Relaxed structures: Immm LiC(011) on I-42d CuGaS2(110)

3 cells of LiC(011) on 1 of CuGaS2(110), with [3-11] along [1-11]; the film is strained by +4.5% and −2.6% in the plane and −0.4% along its normal. The learned potential PET-MAD placed the film on the substrate, for up to three pairs of terminations. DFT then relaxed up to 6 Å on each side of the interface, with the rest of the substrate held and the rest of the film rigid, and the same atoms of each slab alone.

The interface (36 C, 12 Cu, 12 Ga, 36 Li and 24 S atoms), relaxed in r2SCAN+rVV10:
120
Lattice="6.4373 0 0 -2.0646 6.0972 0 0 0 56" pbc="T T F"
S 3.248 2.337 6.934
S -1.048 5.406 7.258
Ga 2.928 0.373 7.779
Cu 5.068 3.237 7.787
Cu 2.353 2.87 8.956
S 2.195 5.25 9.134
Ga 4.312 6.092 9.131
S 0.088 2.283 9.166
S 3.263 2.287 11
Ga -1.013 3.061 11.01
S -1.018 5.346 11.017
Cu 1.143 6.093 10.995
Cu 0 0 12.886
S 0.029 2.285 12.888
Ga 2.186 3.049 12.886
S 2.218 5.337 12.884
Ga 3.219 0 14.762
S 3.25 2.288 14.764
Cu -1.032 3.049 14.762
S -1.003 5.334 14.76
Ga 0 0 16.638
S 0.031 2.288 16.636
Cu 2.186 3.049 16.638
S 2.216 5.334 16.639
Cu 3.219 0 18.514
S 3.248 2.285 18.512
Ga -1.032 3.049 18.514
S -1.001 5.337 18.515
Cu 0 0 20.389
S 0.029 2.285 20.391
Ga 2.186 3.049 20.389
S 2.218 5.337 20.388
Ga 3.219 0 22.265
S 3.25 2.288 22.267
Cu -1.032 3.049 22.265
S -1.003 5.334 22.263
S 0.06 2.304 24.109
S 2.228 5.315 24.116
Ga -0.001 0.014 24.152
Cu 2.224 3.035 24.169
S 3.313 2.218 25.999
Ga -1.006 3.072 25.969
Cu 1.132 6.032 25.965
S -1.046 5.363 26.081
S 0.104 2.345 27.803
S 2.173 5.285 27.841
Ga 2.308 3.035 27.863
Cu 6.407 0 28.054
Li 0.121 5.183 29.125
C 3.134 2.516 29.638
C 0.216 0.014 29.956
Li 5.609 2.188 30.004
Li 2.816 4.737 30.048
C 3.531 2.489 30.822
C 0.343 3.762 30.925
C 6.283 0.297 31.124
C 0.993 4.807 31.113
Li 1.384 2.014 31.51
Li -1.485 4.4 31.644
Li 4.104 0.444 31.664
Li 3.668 2.649 33.232
Li 0.02 0.581 33.284
Li 0.869 4.637 33.281
C 1.404 2.349 33.742
C 4.133 0.35 33.783
C 4.928 4.396 33.777
C 4.689 1.037 34.663
C 1.855 3.07 34.663
C -0.979 5.102 34.663
Li 2.381 0.858 35.1
Li -0.453 2.89 35.1
Li 3.15 4.923 35.1
Li 4.849 1.303 36.818
Li 2.015 3.335 36.818
Li -0.818 5.368 36.818
C 2.548 1.123 37.259
C -0.286 3.156 37.259
C 3.317 5.188 37.259
C 3.05 1.743 38.221
C 0.216 3.776 38.221
C 3.819 5.808 38.221
Li 0.742 1.564 38.659
Li 4.345 3.596 38.659
Li 1.511 5.629 38.659
Li 3.21 2.009 40.376
Li 0.376 4.042 40.376
Li 3.979 6.074 40.376
C 0.909 1.83 40.818
C 4.512 3.862 40.818
C 1.678 5.894 40.818
C 4.245 0.417 41.78
C 1.411 2.45 41.78
C -1.423 4.482 41.78
Li 1.936 0.238 42.218
Li 5.54 2.27 42.218
Li 2.705 4.303 42.218
Li 4.405 0.683 43.935
Li 1.571 2.715 43.935
Li -1.263 4.748 43.935
C 2.103 0.503 44.376
C -0.731 2.536 44.376
C 2.873 4.568 44.376
C 2.622 1.212 45.263
C -0.212 3.244 45.263
C 3.392 5.277 45.263
Li 0.292 0.96 45.725
Li 3.896 2.993 45.725
Li 1.062 5.025 45.725
Li 2.781 1.414 47.442
Li -0.053 3.446 47.442
Li 3.55 5.479 47.442
C 0.447 1.153 47.923
C 4.05 3.186 47.923
C 1.216 5.218 47.923
C 1.002 1.927 48.729
C 4.605 3.96 48.729
C 1.771 5.992 48.729
Li 5.07 1.617 49.092
Li 2.236 3.649 49.092
Li -0.598 5.681 49.092

The strained slab of Immm LiC(011) alone (36 C and 36 Li atoms), relaxed in r2SCAN+rVV10:
72
Lattice="6.4373 0 0 -2.0646 6.0972 0 0 0 33.6" pbc="T T F"
Li 5.363 1.99 7.207
Li 2.53 4.023 7.208
Li -0.305 6.055 7.208
C 2.991 1.674 7.585
C 0.157 3.707 7.584
C 3.76 5.739 7.585
C -0.054 0.421 8.39
C 3.55 2.453 8.39
C 0.715 4.485 8.39
Li 4.042 0.148 8.882
Li 1.208 2.181 8.882
Li 4.812 4.213 8.882
Li 0.087 0.607 10.582
Li 3.69 2.639 10.582
Li 0.856 4.671 10.582
C 4.199 0.359 11.05
C 1.365 2.392 11.05
C -1.469 4.424 11.05
C 4.713 1.06 11.949
C 1.88 3.092 11.949
C -0.954 5.125 11.949
Li 2.405 0.88 12.387
Li -0.429 2.913 12.387
Li 3.174 4.945 12.387
Li 4.874 1.325 14.104
Li 2.04 3.358 14.104
Li -0.794 5.39 14.104
C 2.572 1.146 14.546
C -0.262 3.178 14.546
C 3.341 5.211 14.546
C 3.074 1.766 15.508
C 0.24 3.798 15.508
C 3.843 5.831 15.508
Li 0.766 1.586 15.946
Li 4.369 3.619 15.946
Li 1.535 5.651 15.946
Li 3.234 2.031 17.663
Li 0.4 4.064 17.663
Li 4.004 6.096 17.663
C 0.933 1.852 18.104
C 4.536 3.885 18.104
C 1.702 5.917 18.104
C 4.269 0.44 19.066
C 1.435 2.472 19.066
C -1.399 4.505 19.066
Li 1.96 0.26 19.504
Li 5.564 2.292 19.504
Li 2.73 4.325 19.504
Li 4.429 0.705 21.221
Li 1.595 2.738 21.221
Li -1.239 4.77 21.221
C 2.127 0.526 21.663
C -0.707 2.558 21.663
C 2.897 4.591 21.663
C 2.646 1.234 22.549
C -0.188 3.267 22.549
C 3.416 5.299 22.549
Li 0.316 0.983 23.011
Li 3.92 3.015 23.011
Li 1.086 5.048 23.011
Li 2.805 1.436 24.729
Li -0.029 3.468 24.729
Li 3.575 5.501 24.729
C 0.471 1.176 25.21
C 4.074 3.208 25.21
C 1.24 5.24 25.21
C 1.026 1.95 26.015
C 4.629 3.982 26.015
C 1.796 6.015 26.015
Li 5.094 1.639 26.379
Li 2.26 3.671 26.379
Li -0.574 5.704 26.379
